Relaxed structures: Fm-3m Ir(111) on P4/nmm Ta2Se(001)

9 cells of Ir(111) on 5 of Ta2Se(001), with [1-21] along [110]; the film is strained by +1.4% and −2.4% in the plane and +0.4% along its normal. The learned potential PET-MAD placed the film on the substrate, for up to three pairs of terminations. DFT then relaxed up to 6 Å on each side of the interface, with the rest of the substrate held and the rest of the film rigid, and the same atoms of each slab alone.

The interface (Ir54Se20Ta40), relaxed in r2SCAN+rVV10:
114
Lattice="3.3664 3.3664 0 -10.0992 6.7328 0 0 0 44.8" pbc="T T F"
Se -0.003 1.685 7.166
Se -6.736 5.052 7.166
Se -3.369 5.052 7.166
Se -0.003 5.052 7.166
Se -6.736 8.418 7.166
Ta -1.686 3.363 8.374
Ta 1.68 3.363 8.374
Ta -8.419 6.729 8.374
Ta -5.053 6.729 8.374
Ta -1.686 6.729 8.374
Ta 0.001 1.684 9.977
Ta -6.732 5.05 9.977
Ta -3.366 5.05 9.977
Ta 0.001 5.05 9.977
Ta -6.732 8.416 9.977
Ta -5.05 3.366 11.496
Ta -1.683 3.366 11.496
Ta 1.683 3.366 11.496
Ta -8.416 6.733 11.496
Ta -5.05 6.733 11.496
Ta 0 1.683 13.123
Ta -6.733 5.05 13.123
Ta -3.366 5.05 13.123
Ta 0 5.05 13.123
Ta -6.733 8.416 13.123
Se -5.05 3.366 14.336
Se -1.683 3.366 14.336
Se 1.683 3.366 14.336
Se -8.416 6.733 14.336
Se -5.05 6.733 14.336
Se 0 1.683 17.113
Se -6.733 5.05 17.113
Se -3.366 5.05 17.113
Se 0 5.05 17.113
Se -6.733 8.416 17.113
Ta -5.05 3.366 18.326
Ta -1.683 3.366 18.326
Ta 1.683 3.366 18.326
Ta -8.416 6.733 18.326
Ta -5.05 6.733 18.326
Ta 0 1.683 19.953
Ta -6.733 5.05 19.953
Ta -3.366 5.05 19.953
Ta 0 5.05 19.953
Ta -6.733 8.416 19.953
Ta -5.049 3.367 21.453
Ta -1.687 3.372 21.482
Ta 1.687 3.364 21.459
Ta -8.418 6.736 21.459
Ta -5.044 6.729 21.483
Ta -0.015 1.702 23.171
Ta 0.014 5.039 23.208
Ta -6.742 5.062 23.21
Ta -3.364 5.054 23.169
Ta -6.713 8.402 23.17
Se -5.048 3.366 24.276
Se 1.696 3.357 24.306
Se -8.424 6.746 24.302
Se -1.674 3.371 24.391
Se -5.045 6.741 24.396
Ir -0.547 2.209 26.73
Ir 2.046 2.988 26.736
Ir -2.425 4.093 26.715
Ir 0.176 4.857 26.731
Ir -6.906 5.208 26.732
Ir -4.306 5.972 26.715
Ir -1.682 6.715 26.746
Ir -8.778 7.077 26.737
Ir -6.189 7.851 26.726
Ir -0.19 0.729 28.921
Ir -2.067 2.591 28.93
Ir 0.543 3.345 28.931
Ir -3.929 4.473 28.909
Ir -1.317 5.213 28.929
Ir -5.812 6.335 28.93
Ir -3.191 7.084 28.929
Ir -7.672 8.212 28.919
Ir -5.056 8.946 28.931
Ir 0.916 1.833 31.128
Ir -3.577 2.958 31.127
Ir -0.959 3.703 31.139
Ir 1.66 4.451 31.133
Ir -5.445 4.825 31.129
Ir -2.826 5.574 31.127
Ir -7.318 6.696 31.131
Ir -4.699 7.442 31.14
Ir -6.568 9.317 31.127
Ir -0.595 2.196 33.363
Ir 2.023 2.944 33.363
Ir -2.465 4.067 33.363
Ir 0.153 4.815 33.363
Ir -6.954 5.189 33.363
Ir -4.335 5.937 33.363
Ir -1.717 6.685 33.363
Ir -8.824 7.059 33.363
Ir -6.205 7.807 33.363
Ir -0.232 0.686 35.566
Ir -2.103 2.556 35.566
Ir 0.516 3.304 35.566
Ir -3.973 4.426 35.566
Ir -1.354 5.175 35.566
Ir -5.843 6.297 35.566
Ir -3.225 7.045 35.566
Ir -7.713 8.167 35.566
Ir -5.095 8.915 35.566
Ir 0.877 1.793 37.734
Ir -3.611 2.915 37.734
Ir -0.993 3.663 37.734
Ir 1.626 4.411 37.734
Ir -5.481 4.785 37.734
Ir -2.863 5.533 37.734
Ir -7.352 6.655 37.734
Ir -4.733 7.404 37.734
Ir -6.603 9.274 37.734

The strained slab of Fm-3m Ir(111) alone (Ir54), relaxed in r2SCAN+rVV10:
54
Lattice="3.3664 3.3664 0 -10.0992 6.7328 0 0 0 24" pbc="T T F"
Ir -0.554 2.239 6.505
Ir 2.065 2.987 6.505
Ir -2.424 4.109 6.505
Ir 0.194 4.857 6.504
Ir -6.912 5.231 6.504
Ir -4.294 5.979 6.505
Ir -1.676 6.727 6.504
Ir -8.783 7.101 6.505
Ir -6.164 7.849 6.504
Ir -0.202 0.726 8.682
Ir -2.072 2.597 8.682
Ir 0.546 3.345 8.682
Ir -3.942 4.467 8.682
Ir -1.324 5.215 8.682
Ir -5.813 6.337 8.682
Ir -3.194 7.085 8.682
Ir -7.683 8.207 8.682
Ir -5.064 8.955 8.682
Ir 0.907 1.844 10.887
Ir -3.581 2.966 10.887
Ir -0.963 3.714 10.887
Ir 1.655 4.462 10.887
Ir -5.451 4.836 10.887
Ir -2.833 5.585 10.887
Ir -7.322 6.707 10.887
Ir -4.703 7.455 10.887
Ir -6.574 9.325 10.887
Ir -0.589 2.206 13.12
Ir 2.029 2.954 13.12
Ir -2.459 4.076 13.12
Ir 0.159 4.824 13.12
Ir -6.948 5.198 13.12
Ir -4.33 5.946 13.12
Ir -1.711 6.694 13.12
Ir -8.818 7.068 13.12
Ir -6.2 7.816 13.12
Ir -0.227 0.695 15.323
Ir -2.097 2.566 15.323
Ir 0.522 3.314 15.323
Ir -3.967 4.436 15.323
Ir -1.349 5.184 15.323
Ir -5.837 6.306 15.323
Ir -3.219 7.054 15.323
Ir -7.707 8.176 15.323
Ir -5.089 8.924 15.323
Ir 0.883 1.802 17.492
Ir -3.605 2.924 17.492
Ir -0.987 3.672 17.492
Ir 1.631 4.42 17.492
Ir -5.476 4.795 17.492
Ir -2.857 5.543 17.492
Ir -7.346 6.665 17.492
Ir -4.727 7.413 17.492
Ir -6.598 9.283 17.492
